Orthorhombic Zr3Ti2NbSn2Pb from first principles

This crystal was derived from Zr3Ti3Sn2Si (P-62m; itself a constructed crystal) by replacing Si by Pb, then replacing 33.3% of the Ti by Nb in an ordered pattern.

Our DFT code relaxed the cell in r2SCAN, with our DFT code's soft PAW datasets, plane waves to 500 eV, Gaussian smearing of 0.1 eV. A copy was also relaxed with the hybrid HSE06 (our DFT code) and PBEsol (our DFT code).

Computing times, on virtual CPUs of a shared AMD EPYC server
Method | k-points | One run
r2SCAN (our DFT code) | 5×5×8 | 89 s on 1 CPU
r2SCAN (VASP) | 5×5×8 | not given
PBEsol (our DFT code) | 5×5×8 | 72 s on 1 CPU
OFR2 (VASP) | 5×5×8 | not given
LAK (VASP) | 5×5×8 | not given
HSE03+SOC (our DFT code) | 5×5×8 | 4.6 min on 16 CPUs
HSE06 (our DFT code) | 5×5×8 | 76 s on 6 CPUs
One run is the wall time to compute the 9-atom cell from scratch, at fixed geometry with those k-points, plus any analysis of its bands, orbitals and charges, which differs between methods.

HSE06 tends to make a metal's bands too wide and its moments too large, so a GGA is often nearer to measurement. The density of states is a broadened average over interpolated bands, and can be 20% or more from the value at the Fermi level itself.

Property | Method and value
Formation energy (eV/atom) | r2SCAN gives −0.366, HSE06 gives −0.372, PBEsol gives −0.349
Volume per atom (Å³) | r2SCAN gives 21.25, HSE06 gives 21.00, PBEsol gives 20.67
Density of states within 0.4 eV of E_F (states/eV per atom) | r2SCAN gives 0.64, HSE06 gives 0.41, PBEsol gives 0.72

It has no band gap in r2SCAN, and the states at the Fermi level are mainly Ti d and Zr d. It has none in HSE03+SOC or HSE06 either.

At 0 K, the machine-learned potential PET-OMat-S finds no imaginary vibration in a supercell of 18 atoms. Its r2SCAN energy of mixing from Zr3Ti3Sn2Pb and Zr3Nb3Sn2Pb in the P-62m structure is −21 meV/atom.

The crystal is orthorhombic (Amm2). Its primitive cell in JSON:
{"lattice_angstrom": [[7.5549, 0.0, 0.0], [-3.7775, 6.4945, 0.0], [0.0, 0.0, 3.8986]], "species": ["Pb", "Nb", "Ti", "Ti", "Zr", "Zr", "Zr", "Sn", "Sn"], "fractional": [[0.009, 0.0, 0.0], [0.7423, 0.0, 0.5], [0.2609, 0.2614, 0.5], [0.9995, 0.7386, 0.5], [0.4129, 0.0, 0.0], [0.5924, 0.6006, 0.0], [0.9918, 0.3994, 0.0], [0.3268, 0.6624, 0.5], [0.6644, 0.3376, 0.5]]}